Relaxed crystal structures

Hg2SeBr2 (I-4m2), relaxed in r2SCAN+D4:
{"group": "I-4m2", "cell": {"a": 4.302, "c": 17.304}, "sites": [["Se", "2a", 0, 0, 0], ["Hg", "4f", 0, 0.5, 0.0884], ["Br", "4e", 0, 0, 0.3195]]}

SeBr4 (I4/mmm), relaxed in r2SCAN+D4:
{"group": "I4/mmm", "cell": {"a": 5.284, "c": 10.546}, "sites": [["Se", "2a", 0, 0, 0], ["Br", "4c", 0, 0.5, 0], ["Br", "4e", 0, 0, 0.2369]]}

SeBr4 (I-42m), relaxed in r2SCAN+D4:
{"group": "I-42m", "cell": {"a": 5.636, "c": 11.093}, "sites": [["Se", "2a", 0, 0, 0], ["Br", "8i", 0.247, 0.247, 0.1313]]}

HgBr (P-3m1), relaxed in r2SCAN+rVV10:
{"group": "P-3m1", "cell": {"a": 3.972, "c": 8.956}, "sites": [["Hg", "2c", 0, 0, 0.1454], ["Br", "2d", "1/3", "2/3", 0.3271]]}

Hg2Br (C2/m), relaxed in r2SCAN+D4:
{"group": "C2/m", "cell": {"a": 16.337, "b": 4.225, "c": 5.791, "beta": 100.13}, "sites": [["Hg", "4i", 0.077, 0, 0.9617], ["Hg", "4i", 0.2198, 0, 0.7996], ["Br", "4i", 0.3598, 0, 0.6134]]}

Hg3Br2 (C2/m), relaxed in r2SCAN+D4:
{"group": "C2/m", "cell": {"a": 12.201, "b": 4.228, "c": 5.938, "beta": 95.1}, "sites": [["Hg", "2a", 0, 0, 0], ["Hg", "4i", 0.1768, 0, 0.7783], ["Br", "4i", 0.3743, 0, 0.6265]]}

Hg7Br4 (P2/m), relaxed in r2SCAN+D4:
{"group": "P2/m", "cell": {"a": 14.484, "b": 4.182, "c": 5.932, "beta": 100.44}, "sites": [["Hg", "2m", 0.0832, 0, 0.941], ["Hg", "2m", 0.2359, 0, 0.7529], ["Br", "2m", 0.3982, 0, 0.6008], ["Hg", "1e", 0.5, 0.5, 0], ["Hg", "2n", 0.348, 0.5, 0.1893], ["Br", "2n", 0.1804, 0.5, 0.3247]]}

Hg3Br2 (C2/m), relaxed in r2SCAN+rVV10:
{"group": "C2/m", "cell": {"a": 11.617, "b": 5.493, "c": 9.494, "beta": 109.8}, "sites": [["Hg", "4i", 0.09, 0, -0.0503], ["Hg", "4i", 0.287, 0, 0.3588], ["Br", "4i", 0.4831, 0, 0.2699], ["Hg", "4i", 0.0945, 0, 0.4517], ["Br", "4i", 0.2712, 0, 0.8551]]}

Hg2Br (C2/m), relaxed in r2SCAN+rVV10:
{"group": "C2/m", "cell": {"a": 16.23, "b": 4.039, "c": 5.834, "beta": 98.86}, "sites": [["Hg", "4i", 0.0774, 0, 0.9593], ["Hg", "4i", 0.2224, 0, 0.7995], ["Br", "4i", 0.3627, 0, 0.6081]]}

Hg7Br4 (C2/m), relaxed in r2SCAN+D4:
{"group": "C2/m", "cell": {"a": 16.536, "b": 4.218, "c": 10.755, "beta": 94}, "sites": [["Hg", "4i", 0.0794, 0, 0.0205], ["Hg", "4i", 0.234, 0, 0.109], ["Br", "4i", 0.3905, 0, 0.1982], ["Hg", "2c", 0, 0, 0.5], ["Hg", "4i", 0.1532, 0, 0.5742], ["Br", "4i", 0.3039, 0, 0.6613]]}
